Relaxed crystal structures

Ca2Bi2O2Se3 (C2/m), relaxed in r2SCAN:
{"group": "C2/m", "cell": {"a": 13.262, "b": 4.004, "c": 9.269, "beta": 122.46}, "sites": [["Ca", "4i", 0.1183, 0, 0.4036], ["Bi", "4i", 0.3062, 0, 0.8638], ["O", "4i", 0.3125, 0, 0.641], ["Se", "2a", 0, 0, 0], ["Se", "4i", 0.3776, 0, 0.2923]]}

Tl2CaO4 (Cmcm), relaxed in r2SCAN:
{"group": "Cmcm", "cell": {"a": 3.334, "b": 11.073, "c": 10.509}, "sites": [["Ca", "4c", 0, 0.391, 0.25], ["Tl", "8f", 0, 0.1345, 0.072], ["O", "4b", 0, 0.5, 0], ["O", "4c", 0, 0.038, 0.25], ["O", "8f", 0, 0.2196, 0.617]]}

Tl2Ca2O5 (Cmc21), relaxed in r2SCAN:
{"group": "Cmc2_1", "cell": {"a": 3.365, "b": 11.243, "c": 13.435}, "sites": [["Tl", "4a", 0, -0.0118, 0], ["Tl", "4a", 0, 0.2613, 0.1173], ["Ca", "4a", 0, 0.284, 0.3915], ["Ca", "4a", 0, 0.5299, 0.243], ["O", "4a", 0, 0.171, 0.2535], ["O", "4a", 0, 0.9094, 0.1461], ["O", "4a", 0, 0.929, 0.3583], ["O", "4a", 0, 0.6246, 0.0587], ["O", "4a", 0, 0.662, 0.4659]]}

Tl2Ca2O5 (Cmcm), relaxed in r2SCAN:
{"group": "Cmcm", "cell": {"a": 3.278, "b": 10.971, "c": 14.018}, "sites": [["Ca", "4a", 0, 0, 0], ["Tl", "8f", 0, 0.2622, 0.1158], ["Ca", "4c", 0, 0.5079, 0.25], ["O", "4c", 0, 0.156, 0.25], ["O", "8f", 0, 0.9017, 0.1455], ["O", "8f", 0, 0.6418, 0.048]]}

Tl4Ca3O9 (Cm), relaxed in r2SCAN:
{"group": "Cm", "cell": {"a": 11.169, "b": 3.352, "c": 12.293, "beta": 102.96}, "sites": [["Tl", "2a", 0.012, 0, 0], ["Tl", "2a", 0.7726, 0, 0.1289], ["Tl", "2a", 0.8542, 0, 0.4399], ["Tl", "2a", 0.1552, 0, 0.5648], ["Ca", "2a", 0.2509, 0, 0.8738], ["Ca", "2a", 0.5551, 0, 0.2888], ["Ca", "2a", 0.4574, 0, 0.711], ["O", "2a", 0.9085, 0, 0.2822], ["O", "2a", 0.1015, 0, 0.7175], ["O", "2a", 0.135, 0, 0.1636], ["O", "2a", 0.8892, 0, 0.8415], ["O", "2a", 0.3872, 0, 0.0638], ["O", "2a", 0.6486, 0, 0.9579], ["O", "2a", 0.5021, 0, 0.494], ["O", "2a", 0.813, 0, 0.6046], ["O", "2a", 0.1962, 0, 0.3998]]}

CaPbO3 (R3c), relaxed in r2SCAN:
{"group": "R3c", "cell": {"a": 5.773, "c": 14.723}, "sites": [["Ca", "6a", 0, 0, 0.29], ["Pb", "6a", 0, 0, 0.0108], ["O", "18b", 0.0625, 0.3593, 0.076]]}
